Relaxed point defects in ZnTiO3 (R-3)

Each is one defect in a periodic cell, named by the atoms that it adds and removes. Nearby atoms may have rearranged, and its site needn't be the most stable one. Unless it was free, the lattice is the bulk crystal's, which may come from another functional.

One interstitial O atom (O49Ti16Zn16), loosely relaxed in r2SCAN:
81
Lattice="-5.0711 -8.7833 0 -10.1421 0 0 -5.0711 -2.9278 -9.2494" pbc="T T T"
Ti -15.213 -8.757 -8.984
Ti -10.136 -8.811 -8.973
Ti -12.671 -4.399 -8.966
Ti -7.589 -4.386 -8.98
O -16.889 -8.937 -8.18
O -11.821 -8.934 -8.158
O -9.391 -7.263 -8.185
O -6.609 -5.759 -8.158
O -9.274 -4.584 -8.163
O -11.981 -2.819 -8.214
O -9.158 -10.166 -8.143
O -14.207 -10.129 -8.149
O -14.509 -7.233 -8.149
O -11.676 -5.765 -8.141
O -14.352 -4.545 -8.142
O -6.915 -2.851 -8.146
Zn -10.087 -2.909 -7.516
Zn -12.688 -7.32 -7.293
Zn -7.54 -7.336 -7.31
Zn -5.082 -2.927 -7.303
Zn -10.036 -6.085 -6.688
Zn -17.775 -10.256 -6.564
Zn -12.697 -10.239 -6.546
Zn -15.214 -5.828 -6.544
O -11.199 -3.685 -5.969
O -10.865 -10.325 -5.715
O -15.955 -10.191 -5.73
O -13.539 -8.623 -5.709
O -8.469 -8.612 -5.725
O -11.162 -7.491 -5.733
O -16.2 -7.368 -5.72
O -13.386 -5.931 -5.707
O -8.266 -5.938 -5.724
O -5.946 -4.221 -5.719
O -13.719 -3.009 -5.714
O -8.635 -3.035 -5.734
O -10.854 -4.934 -5.302
Ti -10.141 -8.792 -4.894
Ti -15.23 -8.749 -4.902
Ti -7.622 -4.387 -4.889
Ti -12.734 -4.408 -4.847
Ti -10.14 -2.905 -4.371
Ti -5.087 -2.907 -4.359
Ti -12.683 -7.348 -4.311
Ti -7.611 -7.308 -4.336
O -11.695 -8.714 -3.499
O -6.64 -8.681 -3.505
O -14.372 -7.479 -3.506
O -9.311 -7.455 -3.537
O -6.906 -5.777 -3.52
O -4.091 -4.308 -3.543
O -9.105 -4.244 -3.457
O -11.813 -3.119 -3.516
O -6.754 -3.07 -3.529
O -9.461 -1.393 -3.533
O -4.365 -1.387 -3.52
O -12.069 -5.845 -3.393
Zn -10.15 -5.816 -2.72
Zn -5.073 -5.848 -2.683
Zn -7.629 -1.472 -2.687
Zn -2.524 -1.479 -2.701
Zn -10.137 -8.768 -1.952
Zn -15.218 -8.77 -1.943
Zn -12.665 -4.406 -1.9
Zn -7.618 -4.374 -1.938
O -13.384 -8.859 -1.113
O -8.312 -8.85 -1.085
O -10.98 -7.153 -1.097
O -5.919 -7.155 -1.09
O -13.681 -5.94 -1.091
O -8.587 -5.937 -1.105
O -10.82 -4.452 -1.093
O -5.78 -4.46 -1.109
O -3.377 -2.766 -1.122
O -8.446 -2.741 -1.079
O -11.12 -1.542 -1.102
O -6.041 -1.543 -1.099
Ti -12.668 -7.322 -0.308
Ti -7.608 -7.298 -0.286
Ti -10.134 -2.907 -0.271
Ti -5.065 -2.926 -0.322

One interstitial O atom (O49Ti16Zn16, charge +2), loosely relaxed in r2SCAN:
81
Lattice="-5.0711 -8.7833 0 -10.1421 0 0 -5.0711 -2.9278 -9.2494" pbc="T T T"
Ti -15.245 -8.792 -8.96
Ti -10.154 -8.825 -8.964
Ti -7.59 -4.365 -8.997
Ti -12.739 -4.343 -8.904
O -16.954 -8.918 -8.186
O -11.867 -8.91 -8.201
O -14.531 -7.245 -8.174
O -9.505 -7.21 -8.239
O -9.316 -4.509 -8.184
O -12.022 -2.776 -8.162
O -6.941 -2.815 -8.156
O -14.265 -10.161 -8.148
O -9.212 -10.134 -8.144
O -11.721 -5.683 -8.101
O -6.648 -5.739 -8.134
O -14.406 -4.539 -8.085
Zn -12.69 -7.304 -7.352
Zn -7.661 -7.305 -7.373
Zn -5.121 -2.916 -7.373
Zn -10.175 -2.918 -7.321
Zn -12.67 -10.283 -6.563
Zn -17.674 -10.226 -6.602
Zn -10.152 -5.904 -6.583
Zn -15.191 -5.874 -6.535
O -13.49 -8.654 -5.754
O -8.429 -8.652 -5.758
O -11.087 -7.468 -5.753
O -13.319 -5.978 -5.766
O -8.292 -5.978 -5.793
O -10.889 -4.241 -5.76
O -13.54 -3.025 -5.763
O -15.846 -10.368 -5.726
O -10.812 -10.389 -5.718
O -16.158 -7.453 -5.734
O -5.89 -4.248 -5.666
O -8.458 -3.031 -5.613
Ti -15.161 -8.81 -4.926
Ti -10.102 -8.812 -4.916
Ti -12.546 -4.49 -4.933
Ti -7.593 -4.543 -4.92
Ti -4.813 -2.949 -4.542
Ti -12.631 -7.4 -4.399
Ti -7.557 -7.422 -4.368
Ti -10.071 -2.931 -4.35
O -3.951 -4.376 -3.654
O -14.304 -7.554 -3.56
O -9.26 -7.546 -3.557
O -6.873 -5.858 -3.589
O -11.931 -5.837 -3.591
O -4.31 -1.444 -3.564
O -6.576 -8.75 -3.524
O -11.653 -8.75 -3.54
O -9.113 -4.383 -3.534
O -11.752 -3.136 -3.538
O -9.382 -1.423 -3.517
O -6.543 -3.195 -3.159
Zn -5.015 -5.946 -2.857
Zn -10.171 -5.958 -2.739
Zn -2.5 -1.521 -2.707
Zn -7.621 -1.367 -2.569
O -5.6 -3.809 -2.189
Zn -10.114 -8.761 -1.952
Zn -12.667 -4.369 -1.956
Zn -15.256 -8.762 -1.934
Zn -8.089 -4.363 -1.849
O -13.769 -5.873 -1.15
O -13.45 -8.807 -1.074
O -8.305 -8.848 -1.111
O -11.058 -7.144 -1.138
O -5.955 -7.083 -1.134
O -8.707 -6.019 -1.123
O -10.848 -4.44 -1.103
O -3.392 -2.747 -1.08
O -8.535 -2.646 -1.063
O -11.159 -1.523 -1.087
O -6.096 -1.434 -1.05
O -6.262 -4.276 -0.953
Ti -12.71 -7.272 -0.327
Ti -7.631 -7.31 -0.291
Ti -10.207 -2.915 -0.235
Ti -5.073 -2.752 -0.238

One interstitial O atom (O49Ti16Zn16, charge +1, atomic moments summing to 0.9 μB), loosely relaxed in r2SCAN:
81
Lattice="-5.0711 -8.7833 0 -10.1421 0 0 -5.0711 -2.9278 -9.2494" pbc="T T T"
Ti -15.212 -8.771 -8.987
Ti -12.675 -4.372 -8.959
Ti -7.539 -4.374 -9.003
Ti -10.102 -8.902 -8.909
O -14.227 -10.156 -8.18
O -16.903 -8.94 -8.183
O -9.462 -7.258 -8.235
O -14.487 -7.247 -8.18
O -6.601 -5.763 -8.163
O -14.351 -4.569 -8.157
O -9.262 -4.525 -8.175
O -11.967 -2.82 -8.177
O -6.881 -2.829 -8.176
O -9.152 -10.203 -8.116
O -11.822 -8.959 -8.129
O -11.669 -5.666 -8.055
Zn -7.623 -7.313 -7.363
Zn -12.654 -7.295 -7.326
Zn -5.078 -2.98 -7.302
Zn -10.132 -2.909 -7.312
Zn -17.728 -10.258 -6.564
Zn -12.659 -10.246 -6.575
Zn -15.204 -5.89 -6.568
Zn -10.155 -5.849 -6.513
O -8.45 -8.629 -5.752
O -8.301 -5.947 -5.781
O -13.66 -3.022 -5.755
O -8.576 -3.019 -5.753
O -15.908 -10.331 -5.739
O -10.829 -10.343 -5.727
O -13.519 -8.632 -5.742
O -16.186 -7.424 -5.734
O -11.109 -7.428 -5.736
O -13.365 -5.956 -5.749
O -5.915 -4.251 -5.747
O -10.983 -4.207 -5.741
Ti -7.605 -4.407 -4.966
Ti -15.194 -8.801 -4.924
Ti -10.124 -8.802 -4.914
Ti -12.684 -4.405 -4.943
Ti -12.649 -7.347 -4.376
Ti -7.597 -7.343 -4.377
Ti -10.168 -2.923 -4.368
Ti -5.068 -2.927 -4.374
O -9.282 -7.509 -3.556
O -11.996 -5.798 -3.55
O -9.204 -4.353 -3.591
O -4.049 -4.33 -3.617
O -11.676 -8.709 -3.537
O -6.611 -8.692 -3.531
O -14.338 -7.531 -3.545
O -6.938 -5.782 -3.549
O -11.828 -3.099 -3.538
O -6.768 -3.1 -3.548
O -9.439 -1.407 -3.548
O -4.359 -1.413 -3.535
Zn -5.068 -5.94 -2.869
Zn -10.195 -5.915 -2.74
Zn -2.516 -1.473 -2.703
Zn -7.611 -1.448 -2.699
Zn -7.908 -4.386 -2.079
Zn -10.108 -8.795 -1.954
Zn -15.208 -8.753 -1.943
Zn -12.683 -4.383 -1.945
O -5.388 -4.175 -1.721
O -13.378 -8.846 -1.104
O -8.276 -8.838 -1.12
O -10.991 -7.161 -1.144
O -5.908 -7.067 -1.113
O -8.636 -5.973 -1.13
O -13.688 -5.932 -1.083
O -10.836 -4.455 -1.117
O -8.458 -2.736 -1.119
O -3.326 -2.717 -1.076
O -11.09 -1.524 -1.103
O -6.039 -1.539 -1.084
O -6.323 -4.365 -0.756
Ti -12.633 -7.318 -0.319
Ti -7.619 -7.302 -0.292
Ti -10.138 -2.927 -0.287
Ti -5.016 -2.806 -0.187

One interstitial O atom (O115Ti38Zn38, charge -2), relaxed in r2SCAN:
191
Lattice="7.6066 10.2472 4.6247 12.6776 -1.4639 -4.6247 -5.0711 11.7111 -4.6247" pbc="T T T"
O 8.596 11.804 -8.157
O 8.492 8.625 -8.144
O 5.789 10.339 -8.142
Zn 7.618 10.247 -7.326
Zn 7.608 7.317 -6.554
Zn 5.076 11.693 -6.569
Zn 10.15 11.682 -6.559
O 11.64 5.745 -5.795
O 9.27 4.539 -5.732
O 6.619 5.761 -5.729
O 4.365 7.242 -5.732
O 9.429 7.244 -5.721
O 1.691 8.932 -5.732
O 6.749 8.939 -5.712
O 11.83 8.934 -5.722
O 4.092 10.144 -5.727
O 9.157 10.137 -5.724
O 1.844 11.623 -5.728
O 6.906 11.621 -5.716
O 11.983 11.633 -5.726
O 4.228 13.323 -5.736
O 9.294 13.272 -5.702
O 6.623 14.523 -5.721
O 11.682 14.553 -5.723
O 9.264 15.852 -5.559
O 12.064 17.67 -5.578
Ti 7.596 4.385 -4.909
Ti 12.689 4.426 -4.948
Ti 0.017 8.775 -4.898
Ti 5.066 8.769 -4.897
Ti 10.15 8.771 -4.898
Ti 2.55 13.156 -4.907
Ti 7.615 13.153 -4.897
Ti 12.66 13.176 -4.903
Ti 10.135 5.841 -4.354
Ti 5.063 5.854 -4.355
Ti 2.542 10.231 -4.355
Ti 5.087 14.63 -4.355
Ti 12.678 1.484 -4.348
Ti -2.513 10.245 -4.345
Ti 7.603 10.227 -4.344
Ti 12.704 10.239 -4.349
Ti 10.118 14.659 -4.302
Ti 12.677 18.992 -4.305
O 13.305 5.756 -3.68
O 10.864 16.182 -3.555
O 8.594 17.635 -3.552
O 10.987 18.87 -3.555
O 8.588 0.078 -3.529
O 11.002 1.299 -3.527
O 8.295 2.995 -3.529
O 13.381 3.018 -3.527
O 11.078 4.446 -3.549
O 6.055 4.482 -3.54
O 3.391 5.699 -3.517
O 8.453 5.686 -3.536
O 0.716 7.388 -3.52
O 5.768 7.385 -3.526
O 10.826 7.385 -3.53
O -1.537 8.868 -3.525
O 3.515 8.86 -3.52
O 8.587 8.857 -3.517
O 13.68 8.867 -3.529
O 0.866 10.075 -3.525
O 5.923 10.071 -3.523
O 11.005 10.076 -3.535
O -1.816 11.781 -3.515
O 3.239 11.772 -3.539
O 8.307 11.752 -3.52
O 13.382 11.783 -3.527
O 6.046 13.244 -3.529
O 11.142 13.238 -3.517
O 0.997 13.251 -3.534
O 8.451 14.403 -3.45
O -1.66 14.457 -3.529
O 3.407 14.454 -3.529
O 13.535 14.481 -3.531
O 5.783 16.168 -3.53
O 15.939 16.168 -3.53
O 13.727 17.671 -3.458
Zn 5.081 2.927 -2.701
Zn 10.127 2.909 -2.693
Zn -2.524 7.315 -2.695
Zn 7.601 7.303 -2.682
Zn 0.023 11.705 -2.68
Zn 5.07 11.706 -2.695
Zn 10.148 11.701 -2.698
Zn 15.212 11.73 -2.693
Zn 2.57 16.085 -2.697
Zn 7.621 16.09 -2.72
Zn 12.685 16.112 -2.714
Zn 10.141 20.48 -2.712
Zn 15.204 2.896 -2.641
Zn 2.54 7.32 -2.598
Zn 12.663 7.347 -2.647
O 15.226 5.811 -2.314
Zn 12.645 4.385 -1.985
Zn 15.24 8.807 -1.979
Zn 0.026 17.532 -1.979
Zn 10.145 17.564 -2.028
Zn 5.072 -0.008 -1.934
Zn 2.559 4.396 -1.904
Zn 7.615 4.383 -1.927
Zn 0.007 8.77 -1.915
Zn 5.066 8.786 -1.916
Zn 10.127 8.787 -1.936
Zn 2.543 13.175 -1.927
Zn 7.619 13.172 -1.924
Zn 12.665 13.17 -1.944
Zn 17.75 13.163 -1.931
Zn 5.091 17.575 -1.944
O 4.433 4.267 -1.175
O 4.235 10.465 -1.163
O 4.231 1.604 -1.096
O 1.569 2.842 -1.096
O 6.652 2.816 -1.107
O -0.704 4.295 -1.109
O 9.453 4.315 -1.094
O 1.702 6.007 -1.073
O 6.786 6.014 -1.11
O 11.841 6.025 -1.099
O 4.095 7.246 -1.072
O 9.167 7.227 -1.101
O 1.827 8.698 -1.073
O 6.904 8.707 -1.096
O 11.934 8.733 -1.08
O 17.062 8.69 -1.096
O 9.285 10.417 -1.097
O 14.353 10.418 -1.098
O 1.548 11.637 -1.107
O 6.643 11.631 -1.094
O 11.694 11.624 -1.092
O 16.772 11.611 -1.092
O 4.383 13.12 -1.107
O 9.452 13.101 -1.085
O 14.506 13.095 -1.112
O 1.681 14.8 -1.093
O 6.764 14.805 -1.102
O 11.822 14.802 -1.101
O 4.102 16.019 -1.111
O 9.173 16.016 -1.108
O 1.864 17.493 -1.098
O 6.921 17.491 -1.102
O 4.237 19.191 -1.092
O 6.636 20.395 -1.09
O 14.177 7.446 -0.961
Ti 15.221 5.846 -0.518
Ti 2.551 1.468 -0.271
Ti 5.043 5.84 -0.324
Ti 10.162 5.867 -0.28
Ti 2.566 10.218 -0.318
Ti 7.604 10.243 -0.271
Ti 12.671 10.245 -0.275
Ti 17.764 10.222 -0.277
Ti 5.084 14.648 -0.282
Ti 10.144 14.646 -0.27
Ti 2.553 19.037 -0.274
Ti 5.094 2.92 0.272
Ti 7.599 7.296 0.275
Ti 12.719 7.324 0.317
Ti 5.073 11.719 0.274
Ti 10.141 11.718 0.282
Ti 15.215 11.699 0.27
Ti 2.538 16.107 0.27
Ti 7.621 16.107 0.269
Ti 2.54 7.31 0.515
O 3.587 5.697 0.933
O 3.397 9.02 0.962
O 5.833 4.431 1.077
O 8.597 5.939 1.098
O 5.918 7.137 1.096
O 10.981 7.15 1.105
O 8.308 8.849 1.091
O 6.065 10.349 1.097
O 11.113 10.345 1.105
O 3.395 11.605 1.078
O 8.462 11.552 1.111
O 13.532 11.559 1.093
O 5.782 13.255 1.091
O 10.845 13.251 1.101
O 3.529 14.738 1.095
O 8.596 14.733 1.1
O 5.938 15.937 1.086
O 13.341 8.892 1.162
Zn 10.145 8.778 1.926
Zn 7.61 13.186 1.942
Zn 5.112 8.775 1.978
Zn 7.637 10.259 2.694
O 6.687 8.722 3.547
O 9.468 10.171 3.528
O 6.762 11.871 3.525
